Relaxed structures: In0.25Al0.625Ga0.125As0.25P0.75/In0.3125Ga0.6875As on In0.5625Al0.4375P(001)

Each layer is strained to the substrate's lattice, and an alloy is one quasirandom cell.

Bulk In0.25Al0.625Ga0.125As0.25P0.75, strained in its (001) plane (10 Al, 4 As, 2 Ga, 4 In and 12 P atoms), relaxed in r2SCAN+rVV10:
32
Lattice="8.0624 0 0 0 8.0624 0 0 0 11.0339" pbc="T T T"
Al 8.042 4.041 0.733
In 4.047 4.054 0.732
In 4.087 8.036 0.668
Al 8.002 8.046 0.692
P 1.912 4.042 2.116
P 6.151 4.049 2.148
As 1.932 8.056 2.141
P 6.135 8.047 2.174
Al 6.051 2.042 3.432
Ga 2.011 2.083 3.462
Al 1.975 5.983 3.493
Al 6.085 6.023 3.462
P 4.039 2.134 4.734
P 4.047 5.932 4.707
P 8.043 6.024 4.831
As 8.053 2.036 4.869
In 4.055 8.052 6.113
Ga 4.055 4.052 6.175
Al 8.048 4.092 6.228
Al 8.046 8.002 6.152
P 2.017 4.135 7.487
P 6.057 4.04 7.568
As 1.923 7.955 7.579
As 6.15 8.06 7.665
In 1.962 2.075 8.97
Al 6.091 2.088 8.968
Al 1.981 5.98 8.983
Al 6.081 5.979 8.973
P 4.035 6.018 10.181
P 4.132 2.038 10.264
P 8.054 6.01 10.378
P 7.951 2.041 10.462

Bulk In0.3125Ga0.6875As, strained in its (001) plane (16 As, 11 Ga and 5 In atoms), relaxed in r2SCAN+rVV10:
32
Lattice="8.0624 0 0 0 8.0624 0 0 0 11.7478" pbc="T T T"
In 0.011 4.067 0.73
Ga 4.028 4.077 0.735
In 0.013 8.02 0.733
In 4.022 8.032 0.735
As 5.958 4.142 2.219
As 2.106 4.031 2.293
As 6.051 7.958 2.315
As 2.017 0.006 2.388
In 6.034 2.042 3.743
Ga 2.031 6.03 3.749
Ga 6.032 6.027 3.744
Ga 2.032 2.036 3.765
As 8.048 6.027 5.145
As 4.046 6.042 5.165
As 0.086 2.025 5.252
As 3.947 2.017 5.273
Ga 4.033 4.063 6.608
Ga 8.059 4.059 6.609
Ga 4.032 8.027 6.606
Ga 8.059 8.025 6.609
As 6.028 0 8.049
As 6.042 4.03 8.028
As 2.018 4.13 7.967
As 2.028 7.96 7.988
In 2.039 2.028 9.473
Ga 6.023 2.032 9.474
Ga 2.034 6.03 9.457
Ga 6.027 6.031 9.461
As 0.013 6.044 10.805
As 7.967 2.011 10.922
As 4.014 5.962 10.901
As 4.123 2.113 11.021

A superlattice of the two layers (15 Al, 30 As, 18 Ga, 15 In and 18 P atoms), relaxed in r2SCAN:
96
Lattice="8.0624 0 0 0 8.0624 0 0 0 34.1738" pbc="T T T"
Al 8.045 8.054 0.739
Al 0.024 4.043 0.757
In 4.008 4.064 0.782
In 4.053 8.037 0.752
P 6.158 4.036 2.137
P 6.147 0.001 2.188
P 1.905 4.06 2.196
As 1.925 8.043 2.237
Al 6.057 2.049 3.454
Ga 2.009 2.089 3.518
Al 6.094 6.019 3.461
Al 1.974 5.982 3.573
P 4.068 5.932 4.733
P 4.049 2.136 4.762
As 8.044 2.04 4.904
P 8.025 6.022 4.865
In 4.067 8.052 6.14
Ga 4.067 4.053 6.198
Al 8.04 8.002 6.173
Al 8.043 4.092 6.253
P 2.016 4.136 7.497
P 6.062 4.039 7.589
As 1.92 7.953 7.589
As 6.156 8.06 7.69
In 1.952 2.075 8.978
Al 6.096 2.089 8.979
Al 1.974 5.977 8.991
Al 6.087 5.976 8.983
P 4.037 6.014 10.166
P 4.132 2.04 10.251
P 8.051 6.006 10.394
P 7.945 2.044 10.478
In 4.055 4.054 11.746
In 4.091 8.034 11.671
Al 7.993 8.045 11.734
Al 8.033 4.04 11.786
P 1.931 4.035 13.129
As 1.948 8.057 13.137
P 6.13 4.052 13.2
P 6.112 8.038 13.203
Al 6.016 2.029 14.457
Ga 2.043 2.074 14.464
Al 2.002 5.988 14.475
Al 6.059 6.03 14.516
As 8.061 2.018 15.792
P 4.026 2.115 15.801
P 4.007 5.945 15.779
P 0.022 6.035 15.758
Ga 4.009 4.047 17.232
In 3.993 8.05 17.223
In 0.025 4.081 17.335
In 0.045 8.003 17.317
As 5.927 4.12 18.74
As 2.133 4.03 18.848
As 6.023 7.966 18.813
As 2.047 -0.001 18.946
Ga 6.009 6.028 20.243
Ga 2.043 2.035 20.303
In 6.029 2.031 20.265
Ga 2.051 6.025 20.293
As 8.037 6.026 21.644
As 4.055 6.042 21.7
As 0.083 2.023 21.767
As 3.953 2.014 21.803
Ga 4.036 4.059 23.128
Ga 8.054 4.062 23.116
Ga 4.034 8.028 23.127
Ga 8.055 8.021 23.116
As 6.041 4.031 24.539
As 2.016 4.13 24.473
As 2.026 7.961 24.493
As 6.027 0.002 24.559
In 2.041 2.027 25.978
Ga 6.015 2.034 25.977
Ga 2.037 6.032 25.956
Ga 6.019 6.034 25.963
As 0.01 6.047 27.285
As 7.962 2.01 27.407
As 4.013 5.967 27.41
As 4.123 2.113 27.535
In 0.011 4.07 28.943
Ga 4.028 4.082 28.993
In 0.004 8.017 28.952
In 4.029 8.031 29.002
As 2.08 4.038 30.521
As 5.982 4.155 30.45
As 1.99 0.008 30.611
As 6.074 7.952 30.566
Ga 1.99 2.038 31.978
In 6.079 2.055 31.964
Ga 1.989 6.038 31.971
Ga 6.078 6.02 32.001
As 4.03 6.039 33.303
As 3.941 2.029 33.391
As 0.092 2.034 33.537
As 0.008 6.03 33.467
